Relaxed structures from a DFT study of Al vacancy in AuAl (P21/m)

They can include metastable forms and reference structures, such as a clean host or a free molecule. Learned potentials proposed many of the starting structures, and made any amorphous part.

A periodic cell (48 Al and 48 Au atoms), relaxed in r2SCAN:
96
Lattice="12.6613 0 0.0009 0.4934 0 -12.6877 6.084 10.2602 6.3443" pbc="T T T"
Al 7.274 0.855 -11.553
Al 13.605 0.855 -11.552
Al 3.92 2.565 -10.639
Al 10.25 2.565 -10.639
Au 5.516 0.855 -9.538
Au 11.847 0.855 -9.537
Au 7.885 2.565 -9.493
Au 14.216 2.565 -9.493
Au 5.516 4.275 -9.538
Au 11.847 4.275 -9.537
Al 3.151 0.855 -8.392
Al 9.482 0.855 -8.391
Al 3.151 4.275 -8.392
Al 9.482 4.275 -8.391
Al 6.127 2.565 -7.478
Al 12.458 2.565 -7.478
Al 6.127 5.985 -7.478
Al 12.458 5.985 -7.478
Au 2.213 2.565 -6.465
Au 8.544 2.565 -6.465
Au 8.544 5.985 -6.465
Au 14.875 5.985 -6.464
Au 8.544 9.405 -6.465
Au 14.875 9.405 -6.464
Au 4.611 0.855 -6.222
Au 10.941 0.855 -6.221
Au 4.611 4.275 -6.222
Au 10.941 4.275 -6.221
Au 10.941 7.695 -6.221
Au 17.272 7.695 -6.221
Al 7.028 0.855 -5.209
Al 13.358 0.855 -5.208
Al 7.028 4.275 -5.209
Al 13.358 4.275 -5.208
Al 7.028 7.695 -5.209
Al 13.358 7.695 -5.208
Al 3.673 2.565 -4.296
Al 10.004 2.565 -4.295
Al 10.004 5.985 -4.295
Al 16.334 5.985 -4.295
Al 10.004 9.405 -4.295
Al 16.334 9.405 -4.295
Au 5.27 0.855 -3.194
Au 11.6 0.855 -3.193
Au 5.27 4.275 -3.194
Au 11.6 4.275 -3.193
Au 5.27 7.695 -3.194
Au 11.6 7.695 -3.193
Au 7.638 2.565 -3.149
Au 13.969 2.565 -3.149
Au 7.638 5.985 -3.149
Au 13.969 5.985 -3.149
Au 7.638 9.405 -3.149
Au 13.969 9.405 -3.149
Al 2.904 0.855 -2.048
Al 9.235 0.855 -2.047
Al 2.904 4.275 -2.048
Al 9.235 4.275 -2.047
Al 9.235 7.695 -2.047
Al 15.566 7.695 -2.047
Al 5.88 2.565 -1.134
Al 12.211 2.565 -1.134
Al 5.88 5.985 -1.134
Al 12.211 5.985 -1.134
Al 5.88 9.405 -1.134
Al 12.211 9.405 -1.134
Au 1.967 2.565 -0.122
Au 8.297 2.565 -0.121
Au 8.297 5.985 -0.121
Au 14.628 5.985 -0.121
Au 8.297 9.405 -0.121
Au 14.628 9.405 -0.121
Au 4.364 0.855 0.122
Au 10.695 0.855 0.122
Au 4.364 4.275 0.122
Au 10.695 4.275 0.122
Au 10.695 7.695 0.122
Au 17.025 7.695 0.123
Al 6.781 4.275 1.135
Al 13.112 4.275 1.136
Al 6.781 7.695 1.135
Al 13.112 7.695 1.136
Al 9.757 5.985 2.049
Al 16.088 5.985 2.049
Al 9.757 9.405 2.049
Al 16.088 9.405 2.049
Au 7.392 5.985 3.195
Au 13.722 5.985 3.195
Au 5.023 7.695 3.15
Au 11.354 7.695 3.151
Au 7.392 9.405 3.195
Au 13.722 9.405 3.195
Al 8.988 7.695 4.297
Al 15.319 7.695 4.297
Al 5.634 9.405 5.21
Al 11.964 9.405 5.21

A periodic cell (47 Al and 48 Au atoms), relaxed in r2SCAN:
95
Lattice="12.6613 0 0.0009 0.4934 0 -12.6877 6.084 10.2602 6.3443" pbc="T T T"
Al 7.255 0.844 -11.552
Al 13.591 0.841 -11.573
Al 3.932 2.566 -10.654
Al 10.264 2.566 -10.642
Au 11.842 0.834 -9.537
Au 5.512 0.858 -9.517
Au 7.891 2.565 -9.493
Au 14.212 2.565 -9.534
Au 5.511 4.273 -9.516
Au 11.842 4.298 -9.537
Al 9.488 0.862 -8.385
Al 9.488 4.269 -8.385
Al 3.15 0.908 -8.346
Al 3.149 4.224 -8.346
Al 6.121 2.566 -7.465
Al 12.505 2.566 -7.488
Al 6.121 5.976 -7.475
Al 12.471 5.983 -7.455
Au 8.556 2.565 -6.457
Au 8.544 5.977 -6.472
Au 8.54 9.422 -6.499
Au 14.859 9.403 -6.481
Au 2.248 2.566 -6.383
Au 14.886 5.96 -6.425
Au 4.628 0.876 -6.196
Au 10.97 0.874 -6.218
Au 4.628 4.256 -6.196
Au 10.969 4.257 -6.218
Au 10.941 7.709 -6.229
Au 17.275 7.678 -6.205
Al 7.023 0.865 -5.186
Al 13.386 0.891 -5.174
Al 13.385 4.24 -5.173
Al 7.023 4.266 -5.186
Al 7.04 7.715 -5.209
Al 13.364 7.695 -5.205
Al 10.013 2.565 -4.281
Al 16.39 5.904 -4.267
Al 9.996 6.022 -4.313
Al 9.992 9.425 -4.301
Al 16.315 9.409 -4.312
Au 11.562 0.81 -3.196
Au 5.267 0.97 -3.201
Au 5.269 4.163 -3.201
Au 11.561 4.321 -3.196
Au 7.643 6.042 -3.156
Au 5.269 7.724 -3.202
Au 11.604 7.713 -3.2
Au 7.653 2.565 -3.15
Au 13.875 2.565 -3.139
Au 13.986 5.962 -3.145
Au 7.653 9.442 -3.136
Au 13.972 9.412 -3.146
Al 9.205 0.828 -2.055
Al 2.936 0.972 -2.14
Al 2.936 4.159 -2.141
Al 9.204 4.302 -2.055
Al 15.569 7.689 -2.06
Al 9.247 7.735 -2.026
Al 5.859 5.978 -1.19
Al 5.865 2.566 -1.127
Al 12.181 2.566 -1.147
Al 12.201 6.001 -1.144
Al 5.894 9.407 -1.111
Al 12.205 9.415 -1.131
Au 14.624 5.969 -0.155
Au 1.953 2.566 -0.118
Au 8.279 2.566 -0.11
Au 8.281 5.988 -0.137
Au 8.309 9.432 -0.082
Au 14.628 9.414 -0.127
Au 4.349 0.836 0.106
Au 10.68 0.85 0.107
Au 4.348 4.296 0.106
Au 10.679 4.282 0.106
Au 10.697 7.713 0.138
Au 17.025 7.681 0.115
Al 6.761 4.287 1.136
Al 13.097 4.291 1.114
Al 6.786 7.696 1.139
Al 13.124 7.676 1.135
Al 9.738 5.983 2.031
Al 16.075 5.966 2.043
Al 16.08 9.369 2.031
Al 9.812 9.488 2.076
Au 5.026 7.678 3.143
Au 11.353 7.668 3.142
Au 7.395 5.979 3.197
Au 13.736 5.95 3.208
Au 13.727 9.35 3.188
Au 7.409 9.429 3.199
Al 8.992 7.702 4.283
Al 15.331 7.656 4.318
Al 5.624 9.39 5.2
Al 11.943 9.412 5.154

A periodic cell (47 Al and 48 Au atoms), relaxed in r2SCAN:
95
Lattice="12.6613 0 0.0009 0.4934 0 -12.6877 6.084 10.2602 6.3443" pbc="T T T"
Al 0.963 0.821 -11.561
Al 7.229 0.966 -11.631
Al 3.935 2.565 -10.645
Al 10.249 2.564 -10.649
Au 5.516 0.834 -9.539
Au 11.849 0.869 -9.539
Au 7.878 2.565 -9.483
Au 14.218 2.565 -9.512
Au 5.515 4.296 -9.538
Au 11.849 4.259 -9.54
Al 3.141 0.856 -8.412
Al 9.476 0.862 -8.386
Al 3.14 4.274 -8.412
Al 9.477 4.268 -8.386
Al 6.135 2.565 -7.488
Al 12.467 2.565 -7.471
Al 6.141 5.983 -7.488
Al 12.466 5.987 -7.501
Au 8.531 5.957 -6.453
Au 14.875 5.979 -6.475
Au 8.531 9.356 -6.494
Au 2.215 2.565 -6.444
Au 8.544 2.564 -6.428
Au 14.857 9.43 -6.436
Au 4.611 0.861 -6.254
Au 4.611 4.269 -6.254
Au 10.954 0.836 -6.226
Au 10.952 4.294 -6.225
Au 10.937 7.666 -6.234
Au 17.267 7.677 -6.216
Al 6.998 0.875 -5.176
Al 13.359 0.851 -5.203
Al 6.998 4.256 -5.177
Al 13.358 4.279 -5.202
Al 7.023 7.671 -5.194
Al 13.358 7.688 -5.219
Al 3.736 2.564 -4.283
Al 10.007 2.565 -4.297
Al 9.998 5.979 -4.277
Al 16.333 5.961 -4.301
Al 10.009 9.403 -4.345
Al 16.354 9.402 -4.289
Au 5.273 0.834 -3.159
Au 11.591 0.866 -3.186
Au 13.979 2.565 -3.152
Au 5.273 4.296 -3.161
Au 11.591 4.264 -3.185
Au 5.265 7.671 -3.187
Au 11.603 7.706 -3.21
Au 7.641 9.398 -3.159
Au 13.976 9.427 -3.191
Au 7.615 2.565 -3.137
Au 7.641 5.976 -3.122
Au 13.979 5.966 -3.142
Al 15.555 7.717 -2.056
Al 2.936 0.878 -2.033
Al 9.211 0.881 -2.027
Al 9.21 4.248 -2.026
Al 2.936 4.252 -2.034
Al 9.237 7.692 -2.041
Al 12.198 6.019 -1.153
Al 5.89 9.402 -1.157
Al 12.21 2.564 -1.124
Al 5.85 5.915 -1.104
Al 12.225 9.408 -1.143
Au 1.958 2.565 -0.115
Au 8.363 2.563 -0.117
Au 8.28 5.961 -0.092
Au 14.615 6.032 -0.149
Au 8.299 9.41 -0.132
Au 14.615 9.434 -0.108
Au 10.723 0.818 0.122
Au 4.348 0.91 0.128
Au 4.347 4.221 0.128
Au 10.722 4.31 0.121
Au 10.69 7.713 0.127
Au 17.021 7.723 0.111
Al 6.735 4.162 1.054
Al 13.13 4.308 1.128
Al 6.78 7.703 1.125
Al 13.108 7.718 1.15
Al 16.092 5.987 2
Al 9.755 9.431 2.043
Al 9.778 5.988 2.053
Al 16.082 9.41 2.066
Au 5.027 7.684 3.133
Au 7.399 5.961 3.151
Au 13.724 5.993 3.186
Au 11.349 7.721 3.157
Au 7.403 9.425 3.202
Au 13.726 9.414 3.222
Al 8.977 7.672 4.286
Al 15.321 7.698 4.303
Al 5.621 9.37 5.189
Al 11.935 9.474 5.241

A periodic cell (47 Al and 48 Au atoms), relaxed in r2SCAN:
95
Lattice="12.6613 0 0.0009 0.4934 0 -12.6877 6.084 10.2602 6.3443" pbc="T T T"
Al 0.975 0.854 -11.543
Al 7.277 0.854 -11.352
Al 3.92 2.568 -10.645
Al 10.249 2.578 -10.642
Au 11.834 0.854 -9.545
Au 7.885 2.621 -9.472
Au 14.201 2.584 -9.506
Au 5.515 4.299 -9.542
Au 11.85 4.293 -9.54
Au 5.484 0.854 -9.439
Al 3.081 0.854 -8.402
Al 9.46 0.854 -8.4
Al 3.139 4.292 -8.406
Al 9.508 4.312 -8.395
Al 6.133 2.618 -7.479
Al 12.456 2.572 -7.491
Al 6.117 5.998 -7.495
Al 12.439 6.078 -7.47
Au 2.209 2.577 -6.476
Au 8.557 2.594 -6.48
Au 8.503 5.93 -6.458
Au 14.856 6.018 -6.46
Au 8.557 9.409 -6.482
Au 14.887 9.467 -6.468
Au 4.616 0.854 -6.309
Au 10.947 0.854 -6.244
Au 4.594 4.291 -6.246
Au 10.956 4.286 -6.232
Au 10.911 7.716 -6.19
Au 17.27 7.704 -6.229
Al 7.065 0.854 -5.287
Al 13.319 7.782 -5.281
Al 13.374 0.854 -5.227
Al 6.997 4.228 -5.167
Al 13.363 4.28 -5.209
Al 7.037 7.687 -5.218
Al 3.676 2.613 -4.323
Al 9.998 2.566 -4.311
Al 10.008 5.967 -4.316
Al 16.34 5.968 -4.305
Al 10.004 9.4 -4.301
Al 16.332 9.39 -4.298
Au 5.255 0.854 -3.425
Au 11.622 0.854 -3.232
Au 5.266 4.289 -3.173
Au 11.606 4.259 -3.2
Au 13.984 5.97 -3.164
Au 5.272 7.675 -3.197
Au 11.599 7.669 -3.198
Au 7.623 9.383 -3.162
Au 7.619 2.538 -3.128
Au 14.009 2.523 -3.134
Au 7.644 5.961 -3.146
Au 13.968 9.347 -3.128
Al 9.312 0.854 -2.059
Al 9.223 7.676 -2.062
Al 15.591 7.656 -2.051
Al 3.072 0.854 -2.018
Al 9.219 4.236 -2.045
Al 2.933 4.26 -2.022
Al 6.47 0.854 -1.25
Al 12.201 5.97 -1.151
Al 12.223 2.555 -1.144
Al 5.861 5.89 -1.126
Al 12.217 9.35 -1.135
Al 5.879 9.396 -1.148
Au 8.309 2.501 -0.125
Au 1.98 2.558 -0.139
Au 8.278 5.95 -0.116
Au 14.588 6.038 -0.114
Au 8.293 9.391 -0.132
Au 14.641 9.374 -0.136
Au 10.745 0.854 0.141
Au 10.693 4.263 0.115
Au 10.678 7.676 0.099
Au 17.039 7.681 0.112
Au 4.386 0.854 0.242
Au 4.334 4.252 0.154
Al 6.741 4.185 1.062
Al 13.121 4.28 1.127
Al 6.785 7.688 1.135
Al 13.081 7.74 1.177
Al 9.762 5.999 2.038
Al 16.092 6.001 2.028
Al 9.759 9.354 2.021
Al 16.082 9.401 2.033
Au 5.029 7.709 3.143
Au 7.407 5.998 3.179
Au 13.728 6.007 3.199
Au 11.349 7.679 3.171
Au 7.431 9.445 3.209
Au 13.703 9.43 3.216
Al 9.016 7.707 4.322
Al 15.303 7.732 4.3
Al 5.646 9.413 5.2

A periodic cell (47 Al and 48 Au atoms), relaxed in r2SCAN:
95
Lattice="12.6613 0 0.0009 0.4934 0 -12.6877 6.084 10.2602 6.3443" pbc="T T T"
Al 13.613 0.855 -11.586
Al 7.3 0.856 -11.514
Al 10.259 2.576 -10.658
Al 3.929 2.605 -10.632
Au 11.848 0.858 -9.561
Au 5.511 0.854 -9.503
Au 7.894 2.594 -9.501
Au 14.208 2.585 -9.524
Au 5.524 4.298 -9.525
Au 11.844 4.292 -9.549
Al 3.092 0.856 -8.443
Al 9.46 0.855 -8.434
Al 9.498 4.299 -8.401
Al 3.163 4.218 -8.328
Al 6.16 2.645 -7.491
Al 12.467 2.584 -7.497
Al 6.114 5.967 -7.478
Al 12.462 5.985 -7.511
Au 8.549 2.571 -6.471
Au 8.537 5.986 -6.49
Au 8.539 9.355 -6.462
Au 14.868 9.401 -6.463
Au 4.695 0.854 -6.425
Au 2.228 2.515 -6.393
Au 14.875 5.966 -6.444
Au 10.896 0.857 -6.28
Au 10.936 7.672 -6.251
Au 4.613 4.245 -6.178
Au 10.954 4.284 -6.223
Au 17.261 7.673 -6.223
Al 6.99 0.856 -5.204
Al 13.195 0.852 -5.248
Al 13.382 4.249 -5.194
Al 7.02 4.271 -5.179
Al 7.008 7.655 -5.221
Al 13.348 7.681 -5.215
Al 3.135 0.846 -4.455
Al 9.984 2.576 -4.301
Al 16.365 5.892 -4.28
Al 10.008 5.991 -4.309
Al 10.009 9.367 -4.29
Al 16.346 9.396 -4.313
Au 11.519 0.857 -3.173
Au 13.948 2.464 -3.173
Au 5.272 4.197 -3.178
Au 11.603 4.268 -3.204
Au 13.983 5.961 -3.15
Au 5.267 7.677 -3.208
Au 11.608 7.676 -3.183
Au 7.63 9.387 -3.179
Au 13.98 9.377 -3.158
Au 5.284 0.858 -3.137
Au 7.637 2.588 -3.148
Au 7.674 6.036 -3.144
Al 2.919 4.166 -2.15
Al 15.584 7.672 -2.057
Al 9.185 0.855 -2.043
Al 9.232 4.301 -2.043
Al 9.248 7.75 -1.987
Al 2.949 0.86 -1.876
Al 5.887 5.984 -1.169
Al 5.884 9.386 -1.156
Al 5.863 2.551 -1.133
Al 12.208 2.591 -1.147
Al 12.197 6.003 -1.137
Al 12.247 9.325 -1.146
Au 1.961 2.62 -0.113
Au 8.289 2.571 -0.121
Au 8.297 6.006 -0.099
Au 14.621 5.984 -0.148
Au 8.31 9.449 -0.056
Au 14.634 9.398 -0.125
Au 10.7 0.858 0.095
Au 4.359 4.301 0.093
Au 10.683 4.298 0.121
Au 17.039 7.683 0.123
Au 4.384 0.856 0.233
Au 10.697 7.724 0.164
Al 6.77 4.29 1.129
Al 13.089 4.32 1.125
Al 6.803 7.723 1.15
Al 13.104 7.697 1.165
Al 16.089 5.979 2.036
Al 16.07 9.395 2.044
Al 9.789 6.078 2.064
Au 5.023 7.701 3.14
Au 13.756 5.934 3.204
Au 7.406 6.011 3.193
Au 11.356 7.775 3.167
Au 13.721 9.385 3.195
Au 7.368 9.505 3.174
Al 9.005 7.804 4.194
Al 15.314 7.672 4.301
Al 5.628 9.382 5.196
Al 11.948 9.422 5.211
